Relaxed structures from a DFT study of these cases:
- a Si vacancy with added 2 H near the interface of SiO2 on 4H-SiC(11-20)
- a Si vacancy near the interface of SiO2 on 4H-SiC(11-20)

They can include metastable forms and reference structures, such as a clean host or a free molecule. Learned potentials proposed many of the starting structures, and made any amorphous part.

A periodic cell (C80H5O57Si106, charge +1), relaxed in r2SCAN:
248
Lattice="10.6618 0 0 0 10.0772 0 0.455 0.5969 26.1351" pbc="T T T"
C 8.107 2.124 0.514
Si 2.808 0.167 0.608
C 2.828 2.088 0.576
Si 6.347 7.635 0.648
C 6.422 9.53 0.603
Si 8.124 0.223 0.7
Si 4.576 5.199 0.704
C 4.557 7.088 0.651
C 10.055 7.231 0.736
C 1.091 9.523 0.749
Si 1.024 2.643 0.755
Si 6.335 2.735 0.753
C 0.937 4.541 0.769
C 6.341 4.607 0.803
Si 9.925 5.363 0.771
Si 1.179 7.68 0.884
Si 5.453 0.162 2.147
Si 9.024 2.739 2.121
Si 0.128 0.182 2.212
C 5.466 2.049 2.248
Si 3.702 2.679 2.169
C 3.689 4.562 2.229
C 7.275 7.119 2.213
Si 3.725 7.724 2.235
Si 9.051 7.782 2.221
C 3.679 9.627 2.187
C 9.017 9.669 2.222
C 0.123 2.066 2.253
C 9.031 4.631 2.259
Si 1.916 5.172 2.274
Si 7.253 5.234 2.292
C 1.989 7.043 2.376
Si 2.805 0.179 3.732
Si 8.131 0.206 3.746
C 2.797 2.07 3.731
C 8.137 2.099 3.713
Si 6.387 7.743 3.75
C 6.361 9.627 3.717
Si 1.016 2.688 3.78
Si 6.354 2.693 3.768
C 1.02 4.572 3.81
C 6.353 4.583 3.803
Si 4.582 5.208 3.765
Si 9.913 5.222 3.793
C 4.617 7.109 3.765
C 9.922 7.124 3.781
Si 1.039 7.73 3.819
C 1.032 9.618 3.761
Si 0.134 0.177 5.295
Si 5.469 0.179 5.271
C 0.13 2.064 5.317
C 5.466 2.071 5.307
Si 3.687 2.692 5.277
Si 9.017 2.702 5.28
C 3.69 4.583 5.308
C 9.022 4.59 5.324
Si 1.916 5.206 5.324
Si 7.246 5.216 5.322
C 7.267 7.113 5.302
Si 3.709 7.738 5.286
Si 9.034 7.746 5.305
C 3.692 9.623 5.284
C 9.018 9.634 5.297
C 1.929 7.108 5.37
Si 2.805 0.184 6.82
Si 8.129 0.187 6.831
C 2.796 2.072 6.826
C 8.127 2.079 6.832
Si 1.014 2.683 6.849
Si 6.35 2.696 6.844
Si 4.584 5.206 6.838
C 4.608 7.105 6.811
Si 6.38 7.742 6.825
C 6.354 9.628 6.825
C 1.015 4.572 6.853
C 6.356 4.586 6.859
Si 9.905 5.213 6.855
C 9.927 7.115 6.868
Si 1.015 7.762 6.853
C 1.026 9.627 6.859
Si 3.794 7.772 8.319
Si 10.777 0.194 8.386
C 5.461 2.075 8.389
C 10.784 2.079 8.401
Si 3.684 2.685 8.369
Si 9.006 2.701 8.381
C 3.691 4.577 8.381
C 9.017 4.591 8.389
Si 1.906 5.135 8.377
Si 7.24 5.218 8.391
C 1.953 7.068 8.42
C 7.243 7.116 8.377
Si 9.007 7.747 8.383
C 3.686 9.631 8.368
C 9.008 9.632 8.38
Si 5.473 10.265 8.371
H 2.41 6.989 9.427
C 2.782 2.067 9.9
C 8.116 2.08 9.925
Si 6.339 2.7 9.94
C 1.021 4.587 9.938
C 6.354 4.59 9.932
Si 4.581 5.209 9.925
Si 9.902 5.211 9.925
C 4.581 7.115 9.889
C 9.881 7.113 9.928
Si 6.367 7.744 9.918
C 0.998 9.649 9.934
C 6.34 9.632 9.919
Si 2.792 10.255 9.921
Si 8.117 10.264 9.922
Si 1.005 2.693 9.953
Si 0.912 7.803 10.016
Si 3.661 2.693 11.44
C 7.26 7.117 11.449
Si 3.701 7.739 11.44
C 5.438 2.083 11.483
C 10.764 2.099 11.517
Si 8.991 2.706 11.47
C 3.685 4.581 11.46
C 9.025 4.594 11.46
Si 1.916 5.216 11.486
Si 7.245 5.219 11.472
C 1.907 7.126 11.456
Si 9.02 7.753 11.485
C 3.669 9.621 11.459
C 8.995 9.638 11.462
Si 5.438 10.27 11.463
Si 10.764 10.285 11.497
C 2.727 2.053 12.918
C 4.632 7.051 12.903
C 8.075 2.064 13.001
Si 6.321 2.704 13.048
C 6.367 4.586 13.023
Si 4.585 5.172 13.015
Si 9.936 5.246 12.983
C 9.939 7.13 13.012
Si 1.057 7.762 13.037
Si 6.368 7.755 12.967
C 0.987 9.637 13.019
C 6.293 9.645 12.995
Si 8.07 10.246 13.002
Si 2.755 10.252 13.002
Si 1.01 2.741 13.076
C 1.069 4.639 13.054
Si 3.844 7.696 14.411
Si 3.558 2.609 14.451
Si 8.963 2.748 14.455
C 9.024 4.627 14.487
Si 7.274 5.315 14.508
C 2.062 7.221 14.54
C 7.247 7.175 14.508
Si 9.005 7.718 14.547
C 3.708 9.537 14.489
C 8.976 9.575 14.48
Si 10.685 10.235 14.531
C 5.346 2.054 14.574
C 10.71 2.054 14.598
C 3.713 4.513 14.598
Si 1.982 5.34 14.614
Si 5.437 10.236 14.595
H 8.483 9.952 15.385
H 2.852 2.09 15.637
O 4.746 7.271 15.738
O 0.946 5.066 15.833
O 3.049 9.49 15.815
O 6.187 9.476 15.845
O 5.453 2.705 15.888
O 6.422 5.017 15.867
Si 10.001 5.326 15.932
O 9.69 6.937 15.863
O 0.55 9.478 15.877
O 0.323 2.446 16.003
O 8.435 2.352 15.971
Si 4.974 4.298 16.009
Si 6.282 7.829 15.99
Si 1.773 8.419 15.981
Si 9.666 2.813 16.96
O 9.583 4.434 17.23
O 4.339 4.63 17.439
O 6.935 7.486 17.434
O 1.649 7.603 17.354
O 9.667 2.064 18.352
Si 7.163 8.124 18.927
Si 4.545 4.278 19
Si 1.729 7.789 18.96
O 8.609 8.869 18.97
O 5.855 9.06 19.142
O 3.311 8.026 19.211
O 3.996 2.806 19.278
O 6.116 4.32 19.354
O 0.632 8.919 19.354
O 3.698 10.425 19.616
O 1.395 6.468 19.843
Si 9.305 2.106 19.927
O 3.743 5.314 19.915
Si 4.404 9.021 19.853
Si 9.834 9.203 20.003
Si 3.293 1.741 20.239
O 1.703 1.996 20.241
O 7.753 2.442 20.159
O 7.193 7.084 20.155
O 9.683 0.654 20.474
Si 6.87 3.694 20.646
O 10.158 3.202 20.744
Si 2.458 5.701 20.809
Si 0.985 2.974 21.309
O 7.74 4.86 21.329
O 1.738 4.398 21.416
O 9.724 8.386 21.384
O 4.598 8.642 21.411
Si 7.175 6.343 21.595
O 5.795 3.251 21.747
O 3.711 1.781 21.798
O 3.012 6.614 22.032
O 5.655 6.348 22.168
Si 4.411 7.363 22.382
Si 4.996 2.206 22.658
O 8.11 6.992 22.745
O 1.013 2.288 22.788
Si 8.99 8.344 22.815
O 5.902 0.922 22.973
O 7.997 9.574 23.13
Si 7.194 0.662 23.907
O 8.081 2.026 23.921
O 4.419 7.893 23.907
O 4.539 2.895 24.036
O 10.047 3.778 24.044
O 10.138 8.274 23.964
Si 0.861 3.13 24.156
O 2.225 4.022 24.338
O 7.594 4.564 24.427
Si 8.648 3.306 24.73
Si 3.643 3.671 25.11
Si 3.968 8.357 25.37
Si 10.311 8.983 25.395
O 6.48 10.476 25.372
O 4.321 5.1 25.523
Si 7.773 5.802 25.488
O 7.455 7.427 25.458
O 0.981 9.955 25.522
O 3.877 9.996 25.475
O 9.162 10.12 25.522
O 0.761 2.453 25.632
H 6.017 2.886 25.73
O 9.382 5.661 25.672
O 2.483 7.744 25.71
H 1.918 5.533 26.033

A periodic cell (C80H5O57Si106, charge -1), relaxed in r2SCAN:
248
Lattice="10.6618 0 0 0 10.0772 0 0.455 0.5969 26.1351" pbc="T T T"
C 8.097 2.122 0.514
Si 2.799 0.163 0.619
C 2.817 2.086 0.58
C 6.412 9.529 0.605
Si 8.114 0.218 0.708
Si 4.564 5.196 0.717
C 4.546 7.086 0.651
C 10.043 7.229 0.731
Si 6.338 7.632 0.658
C 1.081 9.521 0.748
Si 1.013 2.642 0.769
Si 6.323 2.733 0.766
C 0.926 4.538 0.772
C 6.33 4.605 0.809
Si 9.913 5.36 0.781
Si 1.169 7.676 0.885
Si 9.014 2.738 2.136
Si 0.122 0.177 2.221
Si 5.443 0.158 2.155
C 5.456 2.047 2.25
Si 3.692 2.677 2.185
C 3.678 4.56 2.233
C 7.263 7.118 2.212
Si 3.715 7.721 2.248
Si 9.039 7.779 2.23
C 3.67 9.625 2.186
C 9.01 9.667 2.218
C 0.113 2.062 2.256
C 9.02 4.629 2.261
Si 1.905 5.17 2.287
Si 7.241 5.235 2.307
C 1.978 7.04 2.363
Si 2.801 0.172 3.748
C 2.789 2.065 3.733
C 8.126 2.097 3.713
C 6.351 9.626 3.708
Si 8.121 0.203 3.756
Si 1.008 2.686 3.793
Si 6.344 2.696 3.783
C 1.009 4.568 3.812
C 6.341 4.585 3.807
Si 4.569 5.211 3.783
Si 9.902 5.223 3.804
C 4.601 7.11 3.766
C 9.912 7.123 3.771
Si 1.031 7.725 3.821
Si 6.372 7.742 3.77
C 1.029 9.614 3.753
Si 0.132 0.168 5.301
Si 5.474 0.186 5.278
C 0.123 2.057 5.316
C 5.459 2.077 5.309
Si 3.68 2.692 5.291
Si 9.013 2.703 5.29
C 3.678 4.577 5.311
C 9.007 4.588 5.322
Si 1.906 5.206 5.342
Si 7.231 5.232 5.338
C 1.912 7.103 5.348
C 7.25 7.122 5.3
Si 3.692 7.732 5.311
Si 9.003 7.742 5.303
C 3.69 9.623 5.291
C 9.019 9.633 5.284
Si 2.789 0.177 6.84
Si 8.14 0.193 6.826
C 2.791 2.072 6.827
C 8.136 2.083 6.836
C 4.606 7.082 6.778
C 9.879 7.11 6.831
Si 0.973 7.73 6.845
C 1.012 9.615 6.843
C 6.387 9.665 6.785
Si 1.012 2.679 6.857
Si 6.349 2.696 6.863
C 1.001 4.557 6.858
C 6.347 4.585 6.866
Si 4.568 5.217 6.855
Si 9.895 5.213 6.857
Si 6.363 7.779 6.887
C 5.471 2.072 8.396
C 10.793 2.061 8.408
Si 3.688 2.686 8.378
Si 9.02 2.696 8.387
C 3.666 4.594 8.392
C 9.022 4.577 8.395
Si 1.863 5.169 8.408
Si 7.248 5.214 8.399
C 1.677 7.026 8.406
C 7.288 7.088 8.383
H 2.704 7.368 8.401
Si 9.023 7.731 8.391
Si 4.414 8.007 8.371
C 9.013 9.626 8.382
C 3.659 9.7 8.379
Si 5.496 10.2 8.379
Si 10.792 10.246 8.394
C 2.783 2.067 9.915
C 8.129 2.081 9.929
Si 6.343 2.696 9.935
C 6.353 4.584 9.94
Si 4.573 5.214 9.929
Si 9.899 5.212 9.934
C 9.883 7.107 9.95
Si 6.368 7.776 9.876
C 1.003 9.621 9.946
Si 2.781 10.251 9.919
Si 8.134 10.267 9.936
Si 1.007 2.682 9.963
C 1.006 4.559 9.963
C 4.608 7.081 9.96
Si 0.972 7.732 9.966
C 6.38 9.666 9.967
Si 3.663 2.687 11.444
Si 3.694 7.72 11.431
C 5.439 2.083 11.493
C 10.766 2.078 11.529
Si 8.998 2.699 11.47
C 3.686 4.566 11.472
C 9.021 4.585 11.471
Si 1.92 5.212 11.482
Si 7.244 5.229 11.469
C 1.916 7.108 11.467
C 7.272 7.12 11.457
Si 9.026 7.742 11.48
C 3.677 9.611 11.461
C 9.009 9.629 11.475
Si 5.45 10.269 11.469
Si 10.778 10.258 11.491
C 2.73 2.039 12.929
C 4.635 7.045 12.915
C 8.075 2.055 13.006
Si 6.322 2.699 13.046
C 6.368 4.582 13.031
Si 4.587 5.169 13.01
Si 9.939 5.239 12.98
C 9.947 7.12 13.023
Si 1.065 7.748 13.022
Si 6.373 7.747 12.954
C 0.998 9.623 13.03
C 6.297 9.638 13.012
Si 2.764 10.236 12.998
Si 8.076 10.233 12.997
Si 1.012 2.729 13.073
C 1.071 4.627 13.063
Si 3.851 7.686 14.41
Si 3.559 2.599 14.45
Si 8.963 2.737 14.451
C 9.025 4.618 14.493
Si 7.274 5.31 14.505
C 2.067 7.212 14.547
C 7.251 7.169 14.514
Si 9.01 7.71 14.541
C 3.716 9.528 14.497
C 8.981 9.566 14.484
Si 10.691 10.222 14.526
C 5.348 2.046 14.581
C 10.709 2.042 14.601
C 3.714 4.504 14.602
Si 1.981 5.331 14.609
Si 5.443 10.227 14.596
H 8.489 9.944 15.388
H 2.863 2.09 15.648
O 0.949 5.063 15.843
O 4.747 7.268 15.756
O 3.048 9.484 15.825
O 5.462 2.702 15.898
O 6.425 5.016 15.875
Si 10.003 5.321 15.926
O 9.686 6.931 15.875
O 0.549 9.473 15.887
O 6.188 9.472 15.863
O 8.435 2.347 15.977
O 0.325 2.434 16.014
Si 4.977 4.294 15.995
Si 6.285 7.823 15.98
Si 1.773 8.412 15.967
Si 9.667 2.812 16.952
O 9.59 4.431 17.236
O 4.346 4.625 17.438
O 6.929 7.484 17.442
O 1.649 7.606 17.357
O 9.656 2.069 18.355
Si 7.16 8.124 18.921
Si 4.549 4.281 18.991
Si 1.727 7.792 18.951
O 8.605 8.875 18.979
O 3.308 8.03 19.222
O 5.857 9.065 19.158
O 3.995 2.813 19.292
O 6.117 4.317 19.361
O 0.632 8.921 19.363
O 3.7 10.429 19.62
O 1.396 6.473 19.842
Si 9.304 2.111 19.925
O 3.748 5.319 19.911
Si 4.403 9.024 19.858
Si 9.833 9.208 20.006
Si 3.294 1.744 20.246
O 1.702 1.994 20.249
O 7.752 2.443 20.18
O 7.192 7.084 20.153
O 9.685 0.66 20.478
O 10.16 3.208 20.743
Si 6.865 3.696 20.657
Si 2.462 5.705 20.802
Si 0.985 2.978 21.314
O 7.735 4.865 21.335
O 1.743 4.4 21.406
O 9.724 8.392 21.387
O 4.591 8.649 21.418
Si 7.171 6.35 21.595
O 3.711 1.778 21.804
O 5.785 3.259 21.753
O 3.011 6.616 22.029
O 5.65 6.356 22.164
Si 4.405 7.37 22.391
Si 4.992 2.209 22.671
O 8.105 7.002 22.739
O 1.009 2.296 22.791
Si 8.986 8.353 22.819
O 5.906 0.93 22.972
O 7.992 9.586 23.115
Si 7.196 0.669 23.916
O 8.078 2.035 23.916
O 4.41 7.897 23.91
O 4.526 2.898 24.04
O 10.038 3.778 24.041
O 10.132 8.283 23.963
Si 0.855 3.136 24.166
O 2.222 4.023 24.332
O 7.589 4.569 24.427
Si 8.64 3.31 24.746
Si 3.633 3.67 25.127
Si 3.959 8.357 25.383
Si 10.298 8.985 25.406
O 6.474 10.475 25.367
O 4.314 5.1 25.524
Si 7.761 5.8 25.503
O 7.442 7.424 25.456
O 0.963 9.962 25.519
O 3.868 9.997 25.473
O 9.143 10.121 25.514
O 0.754 2.457 25.634
H 6.012 2.892 25.733
O 9.373 5.656 25.674
O 2.468 7.75 25.696
H 1.909 5.534 26.039

A periodic cell (C80H5O57Si106, net moment 1 μB), relaxed in r2SCAN:
248
Lattice="10.6618 0 0 0 10.0772 0 0.455 0.5969 26.1351" pbc="T T T"
C 8.104 2.119 0.516
Si 2.806 0.162 0.614
C 2.825 2.084 0.58
C 6.42 9.525 0.609
Si 8.12 0.217 0.706
Si 4.572 5.194 0.713
C 4.553 7.083 0.654
C 10.051 7.227 0.734
Si 6.344 7.629 0.656
C 1.087 9.519 0.749
Si 1.021 2.639 0.763
Si 6.331 2.73 0.762
C 0.934 4.536 0.771
C 6.338 4.601 0.808
Si 9.921 5.358 0.777
Si 1.176 7.675 0.881
Si 9.022 2.735 2.131
Si 0.127 0.177 2.217
Si 5.45 0.155 2.156
Si 3.699 2.674 2.179
C 3.686 4.558 2.233
C 7.271 7.113 2.215
Si 3.72 7.718 2.244
Si 9.048 7.776 2.227
C 3.676 9.622 2.188
C 9.015 9.664 2.222
C 5.463 2.044 2.252
C 0.121 2.061 2.256
C 9.028 4.626 2.261
Si 1.913 5.168 2.281
Si 7.25 5.229 2.301
C 1.984 7.038 2.364
Si 2.803 0.172 3.741
C 2.796 2.064 3.734
C 8.135 2.093 3.715
C 6.359 9.621 3.719
Si 8.129 0.2 3.753
Si 1.014 2.685 3.789
Si 6.353 2.687 3.778
C 1.018 4.567 3.812
C 6.351 4.577 3.807
Si 4.579 5.205 3.777
Si 9.911 5.218 3.8
C 4.613 7.104 3.769
C 9.916 7.12 3.778
Si 1.037 7.724 3.816
Si 6.381 7.737 3.759
C 1.029 9.614 3.757
Si 0.135 0.172 5.303
Si 5.466 0.171 5.281
C 0.13 2.062 5.32
C 5.466 2.065 5.312
Si 3.687 2.688 5.288
Si 9.019 2.698 5.288
C 3.689 4.578 5.313
C 9.02 4.585 5.326
Si 1.915 5.207 5.334
Si 7.244 5.213 5.331
C 1.923 7.103 5.341
C 7.254 7.109 5.305
Si 3.702 7.728 5.304
Si 9.025 7.738 5.311
C 3.69 9.617 5.284
C 9.016 9.629 5.295
Si 2.801 0.175 6.827
Si 8.131 0.176 6.837
C 2.797 2.068 6.83
C 8.13 2.071 6.834
C 4.588 7.104 6.837
C 9.914 7.11 6.849
Si 6.362 7.731 6.841
C 1.022 9.62 6.847
C 6.356 9.62 6.827
Si 1.019 2.689 6.859
Si 6.352 2.691 6.853
C 1.024 4.576 6.866
C 6.356 4.58 6.864
Si 4.581 5.21 6.852
Si 9.912 5.213 6.859
Si 1.028 7.731 6.86
C 5.465 2.069 8.394
C 10.791 2.071 8.403
Si 3.684 2.686 8.376
Si 9.016 2.694 8.384
C 3.693 4.575 8.39
C 9.024 4.582 8.392
Si 1.916 5.201 8.403
Si 7.249 5.212 8.396
C 1.911 7.091 8.382
C 7.254 7.107 8.379
Si 3.697 7.728 8.379
Si 9.028 7.733 8.387
C 3.699 9.632 8.357
C 9.014 9.622 8.379
Si 5.471 10.253 8.374
Si 10.788 10.256 8.387
C 2.791 2.063 9.908
C 8.126 2.068 9.927
Si 6.35 2.689 9.941
C 1.031 4.578 9.947
C 6.366 4.576 9.937
Si 4.589 5.198 9.93
Si 9.918 5.213 9.926
C 4.612 7.085 9.903
C 9.921 7.107 9.924
Si 1.038 7.735 9.936
Si 6.375 7.73 9.918
H 2.809 8.381 9.92
C 0.992 9.641 9.936
C 6.349 9.621 9.921
Si 2.793 10.24 9.921
Si 8.127 10.25 9.922
Si 1.016 2.69 9.954
Si 3.671 2.68 11.442
C 7.282 7.108 11.449
Si 3.703 7.717 11.432
C 5.45 2.071 11.487
C 10.775 2.086 11.521
Si 9.006 2.695 11.469
C 3.699 4.562 11.469
C 9.037 4.583 11.462
Si 1.93 5.204 11.487
Si 7.259 5.21 11.471
C 1.92 7.092 11.485
Si 9.053 7.738 11.466
C 3.691 9.621 11.485
C 9.006 9.625 11.463
Si 5.453 10.258 11.466
Si 10.778 10.265 11.486
C 2.737 2.04 12.926
C 4.651 7.038 12.912
C 8.087 2.051 13.002
Si 6.333 2.692 13.047
C 6.381 4.574 13.028
Si 4.599 5.162 13.014
Si 9.95 5.234 12.98
C 9.952 7.117 13.014
Si 1.07 7.746 13.028
Si 6.385 7.741 12.962
C 0.999 9.623 13.021
C 6.309 9.632 13
Si 2.765 10.239 13.01
Si 8.086 10.23 12.998
Si 1.019 2.727 13.075
C 1.081 4.622 13.062
Si 3.858 7.682 14.41
Si 3.569 2.598 14.451
Si 8.974 2.734 14.453
C 9.037 4.614 14.489
Si 7.287 5.303 14.508
C 2.075 7.209 14.547
C 7.262 7.163 14.511
Si 9.02 7.705 14.54
C 3.721 9.524 14.5
C 8.989 9.561 14.481
Si 10.698 10.22 14.527
C 5.357 2.042 14.577
C 10.719 2.038 14.6
C 3.725 4.501 14.601
Si 1.992 5.328 14.613
Si 5.45 10.223 14.594
H 8.496 9.939 15.384
H 2.869 2.083 15.644
O 4.758 7.262 15.748
O 0.96 5.055 15.841
O 3.063 9.476 15.829
O 6.2 9.466 15.85
O 5.468 2.696 15.892
O 6.436 5.008 15.872
Si 10.014 5.315 15.929
O 9.701 6.926 15.866
O 0.563 9.469 15.879
O 8.444 2.343 15.973
O 0.333 2.431 16.01
Si 4.987 4.289 16.003
Si 6.295 7.818 15.984
Si 1.784 8.407 15.977
Si 9.675 2.805 16.956
O 9.596 4.426 17.233
O 4.353 4.621 17.438
O 6.943 7.478 17.438
O 1.654 7.6 17.36
O 9.668 2.06 18.354
Si 7.169 8.116 18.924
Si 4.553 4.281 18.997
Si 1.731 7.788 18.959
O 8.612 8.869 18.977
O 3.31 8.033 19.222
O 5.862 9.051 19.151
O 3.989 2.818 19.294
O 6.122 4.314 19.36
O 0.634 8.917 19.363
O 3.72 10.432 19.62
O 1.4 6.468 19.847
Si 9.311 2.106 19.926
O 3.757 5.328 19.91
Si 4.411 9.02 19.858
Si 9.836 9.204 20.008
Si 3.298 1.741 20.247
O 1.705 1.98 20.25
O 7.759 2.44 20.171
O 7.202 7.077 20.155
O 9.688 0.655 20.48
O 10.167 3.203 20.741
Si 6.873 3.69 20.655
Si 2.469 5.7 20.805
Si 0.992 2.97 21.31
O 7.742 4.856 21.337
O 1.756 4.389 21.404
O 9.724 8.387 21.389
O 4.6 8.643 21.417
Si 7.178 6.341 21.596
O 3.712 1.778 21.807
O 5.795 3.248 21.751
O 3.017 6.61 22.034
O 5.658 6.348 22.166
Si 4.414 7.363 22.388
Si 4.997 2.204 22.668
O 8.111 6.993 22.745
O 1.013 2.291 22.79
Si 8.989 8.345 22.82
O 5.904 0.922 22.979
O 7.994 9.575 23.127
Si 7.195 0.661 23.916
O 8.08 2.026 23.922
O 4.422 7.891 23.911
O 4.538 2.897 24.041
O 10.044 3.774 24.044
O 10.137 8.276 23.965
Si 0.86 3.13 24.162
O 2.226 4.02 24.337
O 7.593 4.562 24.43
Si 8.646 3.304 24.74
Si 3.64 3.669 25.12
Si 3.967 8.353 25.377
Si 10.306 8.981 25.402
O 6.478 10.473 25.375
O 4.319 5.099 25.526
Si 7.769 5.797 25.498
O 7.451 7.421 25.46
O 0.972 9.956 25.521
O 3.875 9.993 25.475
O 9.152 10.116 25.52
O 0.761 2.451 25.634
H 6.016 2.884 25.735
O 9.379 5.654 25.675
O 2.477 7.745 25.698
H 1.915 5.529 26.036

A periodic cell (C80H5O57Si106, charge +1), relaxed in r2SCAN:
248
Lattice="10.6618 0 0 0 10.0772 0 0.455 0.5969 26.1351" pbc="T T T"
C 8.1 2.122 0.51
Si 2.8 0.166 0.606
C 2.821 2.087 0.575
Si 6.339 7.633 0.648
C 6.415 9.527 0.602
Si 8.116 0.221 0.698
Si 4.568 5.197 0.703
C 4.548 7.086 0.651
C 10.047 7.23 0.731
C 1.083 9.522 0.744
Si 1.017 2.643 0.755
Si 6.327 2.733 0.753
C 0.93 4.539 0.766
C 6.333 4.605 0.801
Si 9.918 5.362 0.767
Si 1.171 7.678 0.874
Si 5.445 0.159 2.146
Si 9.017 2.738 2.119
Si 0.121 0.181 2.209
C 5.459 2.047 2.246
Si 3.695 2.678 2.168
C 3.681 4.561 2.227
C 7.266 7.117 2.212
Si 3.715 7.722 2.236
Si 9.042 7.78 2.219
C 3.671 9.625 2.185
C 9.01 9.667 2.218
C 0.116 2.065 2.251
C 9.024 4.629 2.255
Si 1.908 5.172 2.272
Si 7.246 5.233 2.29
C 1.979 7.042 2.362
Si 2.797 0.176 3.732
Si 8.124 0.204 3.743
C 2.791 2.068 3.729
C 8.131 2.097 3.71
C 6.353 9.625 3.716
Si 1.009 2.689 3.778
Si 6.349 2.691 3.766
C 1.013 4.57 3.807
C 6.346 4.581 3.801
Si 4.575 5.208 3.764
Si 9.906 5.222 3.789
C 4.608 7.108 3.768
C 9.911 7.124 3.775
Si 1.031 7.728 3.808
Si 6.375 7.741 3.75
C 1.024 9.618 3.754
Si 0.129 0.176 5.293
Si 5.462 0.176 5.27
C 0.125 2.067 5.316
C 5.461 2.069 5.306
Si 3.682 2.691 5.274
Si 9.013 2.702 5.276
C 3.684 4.582 5.306
C 9.016 4.589 5.321
Si 1.91 5.211 5.322
Si 7.24 5.218 5.318
C 1.918 7.107 5.341
C 7.248 7.114 5.304
Si 3.695 7.733 5.293
Si 9.019 7.743 5.302
C 3.686 9.621 5.283
C 9.009 9.634 5.292
Si 2.795 0.173 6.818
Si 8.124 0.182 6.827
C 2.793 2.067 6.822
C 8.123 2.076 6.83
Si 1.014 2.692 6.847
Si 6.347 2.696 6.84
Si 4.578 5.217 6.831
Si 9.906 5.217 6.847
C 4.58 7.113 6.841
C 9.909 7.114 6.848
Si 6.356 7.74 6.832
C 1.017 9.623 6.843
C 6.347 9.626 6.827
C 1.02 4.581 6.864
C 6.35 4.587 6.858
Si 1.022 7.735 6.853
Si 3.679 2.697 8.349
C 5.457 2.075 8.391
C 10.784 2.07 8.397
Si 9.009 2.696 8.372
C 3.685 4.578 8.371
C 9.018 4.587 8.386
Si 1.907 5.211 8.39
Si 7.248 5.22 8.379
C 1.913 7.108 8.397
C 7.243 7.116 8.381
Si 3.68 7.733 8.362
Si 9.022 7.739 8.378
C 3.681 9.624 8.38
C 9.009 9.625 8.375
Si 5.46 10.258 8.367
Si 10.783 10.255 8.377
Si 2.763 0.241 9.87
C 2.777 2.11 9.888
C 8.123 2.068 9.921
Si 0.995 2.7 9.937
Si 6.357 2.699 9.924
C 1.012 4.58 9.934
C 6.373 4.579 9.927
Si 4.604 5.157 9.883
Si 9.902 5.218 9.916
C 4.598 7.062 9.883
C 9.919 7.115 9.921
Si 1.027 7.74 9.916
Si 6.376 7.735 9.919
C 1.014 9.632 9.931
C 6.337 9.629 9.923
Si 8.127 10.251 9.912
H 3.955 8.822 11.071
Si 3.666 2.692 11.433
C 7.276 7.107 11.448
C 3.686 9.822 11.433
C 5.462 2.123 11.485
C 10.773 2.083 11.512
Si 9.001 2.693 11.463
C 3.691 4.599 11.469
C 9.031 4.583 11.459
Si 1.873 5.162 11.483
Si 7.257 5.209 11.469
C 1.887 7.072 11.468
Si 3.687 7.204 11.452
Si 9.051 7.74 11.463
C 9.005 9.625 11.457
Si 5.492 10.334 11.459
Si 10.779 10.262 11.475
C 2.737 2.043 12.918
C 4.663 6.993 12.949
C 8.089 2.047 13.001
C 6.39 4.57 13.033
Si 9.937 5.23 12.984
C 9.948 7.114 13.012
Si 1.062 7.741 13.037
Si 6.393 7.745 12.96
C 0.997 9.616 13.013
C 6.297 9.637 12.988
Si 2.75 10.242 13.016
Si 8.088 10.229 12.996
Si 1.009 2.716 13.074
Si 6.345 2.697 13.056
C 1.068 4.61 13.066
Si 4.613 5.109 13.062
Si 3.845 7.677 14.427
Si 3.566 2.58 14.46
Si 8.974 2.729 14.456
C 9.033 4.61 14.491
Si 7.288 5.303 14.517
C 2.069 7.197 14.542
C 7.255 7.164 14.51
Si 9.016 7.702 14.544
C 3.721 9.518 14.482
C 8.984 9.556 14.477
Si 10.692 10.215 14.527
C 5.359 2.038 14.576
C 10.718 2.032 14.6
C 3.717 4.479 14.617
Si 1.985 5.316 14.62
Si 5.45 10.222 14.593
H 8.494 9.937 15.382
H 2.86 2.046 15.638
O 4.757 7.258 15.745
O 0.954 5.048 15.841
O 3.059 9.461 15.808
O 6.196 9.463 15.843
O 5.463 2.681 15.895
O 6.428 5 15.87
Si 10.008 5.308 15.937
O 9.698 6.92 15.862
O 0.559 9.46 15.873
O 8.443 2.333 15.97
O 0.331 2.426 16.005
Si 4.986 4.272 16.025
Si 6.294 7.817 15.994
Si 1.776 8.396 15.984
Si 9.672 2.793 16.963
O 9.589 4.415 17.232
O 4.345 4.615 17.446
O 6.946 7.472 17.435
O 1.651 7.586 17.356
O 9.667 2.045 18.353
Si 7.166 8.111 18.931
Si 4.547 4.273 19.012
Si 1.728 7.781 18.964
O 8.609 8.861 18.971
O 5.855 9.043 19.136
O 3.308 8.029 19.207
O 3.981 2.809 19.29
O 0.628 8.91 19.35
O 6.119 4.306 19.355
O 3.717 10.425 19.613
O 1.397 6.461 19.847
Si 9.307 2.096 19.93
O 3.751 5.324 19.914
Si 4.407 9.014 19.854
Si 9.833 9.194 20.007
Si 3.291 1.731 20.247
O 1.699 1.972 20.246
O 7.755 2.433 20.161
O 7.195 7.07 20.156
O 9.683 0.644 20.479
O 10.163 3.196 20.737
Si 6.87 3.683 20.652
Si 2.462 5.694 20.812
Si 0.987 2.962 21.309
O 7.739 4.849 21.334
O 1.75 4.381 21.404
O 9.722 8.374 21.384
O 4.599 8.632 21.409
Si 7.174 6.333 21.6
O 5.788 3.24 21.743
O 3.706 1.77 21.805
O 3.011 6.607 22.037
O 5.653 6.339 22.168
Si 4.411 7.356 22.387
Si 4.992 2.198 22.664
O 8.107 6.986 22.746
O 1.007 2.283 22.789
Si 8.987 8.339 22.816
O 5.9 0.916 22.973
O 7.994 9.571 23.122
Si 7.192 0.657 23.908
O 8.075 2.024 23.916
O 4.42 7.892 23.907
O 4.535 2.894 24.036
O 10.04 3.775 24.039
O 10.135 8.273 23.962
Si 0.855 3.128 24.157
O 2.22 4.018 24.333
O 7.587 4.562 24.424
Si 8.641 3.304 24.729
Si 3.636 3.669 25.11
Si 3.963 8.356 25.37
Si 10.303 8.983 25.394
O 6.474 10.473 25.37
O 4.314 5.099 25.521
Si 7.765 5.8 25.488
O 7.447 7.425 25.456
O 0.97 9.957 25.518
O 3.872 9.995 25.472
O 9.15 10.118 25.516
O 0.753 2.452 25.632
H 6.01 2.884 25.729
O 9.375 5.657 25.668
O 2.474 7.746 25.697
H 1.912 5.532 26.03
